Relaxed surfaces of BiFI2 (P-3m1)

Miller indices refer to the conventional cell with roughly a = 5.4 Å, c = 4.4 Å. A slab's termination, or an adsorbate's site, needn't be the most stable one. Unless it was free, the lattice is the bulk crystal's, which may come from another functional.

A (01-11) slab (10 Bi, 10 F and 20 I atoms), relaxed in r2SCAN+rVV10 with the first 22 atoms held:
40
Lattice="7.0944 0 0 2.9626 10.009 0 0 0 30.8499" pbc="T T F"
I 3.65 4.435 11.815
I 8.678 9.44 11.815
Bi 2.963 1.223 12.147
Bi 7.991 6.227 12.147
I 7.304 3.015 12.479
I 5.238 8.02 12.479
F 4.444 1.834 13.786
F 2.378 6.839 13.786
I 1.584 0.654 15.093
I 6.612 5.658 15.093
Bi 5.925 2.446 15.425
Bi 3.859 7.45 15.425
I 3.172 4.238 15.757
I 8.2 9.243 15.757
F 7.406 3.057 17.064
F 5.341 8.062 17.064
I 4.546 1.877 18.371
I 2.481 6.881 18.371
Bi 1.793 3.669 18.703
Bi 6.822 8.673 18.703
I 1.106 0.457 19.035
I 6.135 5.461 19.035
I 6.172 6.598 6.614
F 0.884 0.253 7.028
I 4.493 1.846 8.097
I 8.093 3.505 8.503
Bi 7.203 0.712 8.832
Bi 5.286 5.079 8.797
I 2.927 7.054 9.086
F 2.004 0.665 10.233
F 6.648 6.024 10.283
F 3.137 3.873 20.567
F 7.78 9.232 20.617
I 6.857 2.842 21.764
Bi 9.676 9.185 22.018
Bi 4.498 4.817 22.053
I 8.786 6.392 22.347
I 5.292 8.051 22.753
F 8.901 9.643 23.822
I 3.613 3.298 24.236

A (01-11) slab (5 Bi, 5 F and 10 I atoms), relaxed in r2SCAN+rVV10 with the first 8 atoms held:
20
Lattice="5.4141 0 0 2.7071 6.5576 0 0 0 29.5431" pbc="T T F"
F 5.414 1.603 12.479
I 2.707 5.066 13.786
Bi 5.414 3.205 14.118
I 2.707 1.344 14.45
F 5.414 4.808 15.757
I 5.414 1.714 17.064
Bi 5.414 6.41 17.396
I 2.707 4.549 17.728
I 5.414 4.917 6.892
I 5.414 1.274 7.766
Bi 2.707 3.245 7.829
F 2.707 4.895 9.168
I 2.707 2.021 10.563
I 5.414 4.819 11.047
Bi 2.707 6.464 11.04
F 2.707 1.442 18.884
I 5.414 5.059 20.353
Bi 2.707 3.019 20.805
I 5.414 1.349 21.274
F 2.707 3.623 22.733

A (10-10) slab (3 Bi, 3 F and 6 I atoms), relaxed in r2SCAN+rVV10 with the first 4 atoms held:
12
Lattice="4.5845 0 0 0 5.4141 0 0 0 26.9634" pbc="T T F"
I 1.064 0 11.919
Bi 0 2.707 13.482
F 2.292 2.707 13.482
I 3.521 0 15.045
I 0.422 2.707 7.034
F 2.377 0 8.475
Bi 4.564 0 8.808
I 3.459 2.707 10.399
I 1.126 2.707 16.564
Bi 0.021 0 18.155
F 2.208 0 18.488
I 4.162 2.707 19.93

A (11-22) slab (7 Bi, 7 F and 14 I atoms), relaxed in r2SCAN+rVV10 with the first 10 atoms held:
28
Lattice="7.0944 0 0 0 9.3775 0 0 0 26.5793" pbc="T T F"
F 1.481 0 11.54
Bi 5.028 4.689 11.54
I 5.716 7.815 12.352
I 2.275 6.252 12.478
Bi 2.963 0 13.29
F 6.51 4.689 13.29
I 3.65 3.126 14.101
I 0.209 1.563 14.227
F 4.444 0 15.039
Bi 0.897 4.689 15.039
I 0.845 1.747 7.2
I 5.881 5.336 8.431
F 5.677 8.533 8.442
Bi 1.585 4.518 8.541
I 2.194 7.584 8.629
Bi 7.06 0.07 9.648
F 3.356 4.749 9.946
I 4.354 1.653 10.55
I 0.817 3.172 10.978
I 5.108 6.205 15.602
I 1.571 7.724 16.03
F 2.569 4.628 16.633
Bi 5.96 9.308 16.932
I 3.732 1.793 17.95
Bi 4.34 4.859 18.038
F 0.248 0.844 18.138
I 0.044 4.042 18.148
I 5.08 7.631 19.38

A (0001) slab (6 Bi, 6 F and 12 I atoms), relaxed in r2SCAN+rVV10 with the first 10 atoms held:
24
Lattice="5.4141 0 0 0 9.3775 0 0 0 28.2135" pbc="T T F"
F 0 0 11.815
F 2.707 4.689 11.815
I 0 3.126 13.043
I 2.707 7.815 13.043
Bi 0 0 14.107
Bi 2.707 4.689 14.107
I 2.707 1.563 15.17
I 0 6.252 15.17
F 0 0 16.399
F 2.707 4.689 16.399
F 0 0.365 7.469
I 0 3.813 7.983
I 2.707 7.508 8.095
Bi 0 9.171 9.437
Bi 2.707 4.829 9.553
I 2.707 1.49 10.129
I 0 6.244 10.812
I 2.707 7.822 17.401
I 0 3.199 18.085
Bi 0 9.237 18.661
Bi 2.707 4.895 18.777
I 0 6.559 20.119
I 2.707 0.876 20.231
F 2.707 4.324 20.745
